Relaxed surfaces of Mo5O14Cl2 (P21)

Miller indices refer to the conventional cell with roughly a = 5.4 Å, b = 5.3 Å, c = 21.9 Å, beta = 97.0°. A slab's termination, or an adsorbate's site, needn't be the most stable one. Unless it was free, the lattice is the bulk crystal's, which may come from another functional.

A (001) slab (4 Cl, 10 Mo and 28 O atoms), relaxed in r2SCAN+rVV10:
42
Lattice="5.461 0 0 0 5.4056 0 0 0 33.3183" pbc="T T F"
Cl 4.356 1.124 7.287
Cl 1.699 4.371 7.295
O 2.661 2.294 9.308
O 0.022 2.808 9.312
Mo 1.551 3.6 9.439
Mo 4.375 0.919 9.567
O 0.428 0.089 9.712
O 3.237 5.031 9.703
O 4.25 1.707 11.272
O 1.597 3.745 11.323
O 2.567 0.426 12.822
O 5.379 5.325 12.812
Mo 1.446 4.532 13.017
Mo 4.266 1.818 13.16
O 0.328 2.627 13.349
O 3.139 3.113 13.363
O 4.137 0.993 14.845
O 1.454 4.456 14.905
O 2.453 2.337 16.373
O 5.261 2.818 16.375
Mo 1.32 3.624 16.585
Mo 4.141 0.921 16.733
O 0.2 0.115 16.943
O 3.008 5.04 16.945
O 4.007 1.754 18.413
O 1.324 3.696 18.473
O 2.322 0.41 19.955
O 5.133 5.33 19.97
Mo 1.195 4.521 20.159
Mo 4.015 1.83 20.301
O 0.082 2.623 20.506
O 2.894 3.129 20.496
O 3.864 1.043 21.995
O 1.211 4.41 22.046
O 2.224 2.328 23.615
O 5.033 2.791 23.606
Mo 1.086 3.622 23.751
Mo 3.91 0.897 23.88
O 5.439 0.106 24.007
O 2.8 4.997 24.011
Cl 3.762 1.669 26.023
Cl 1.105 3.826 26.031
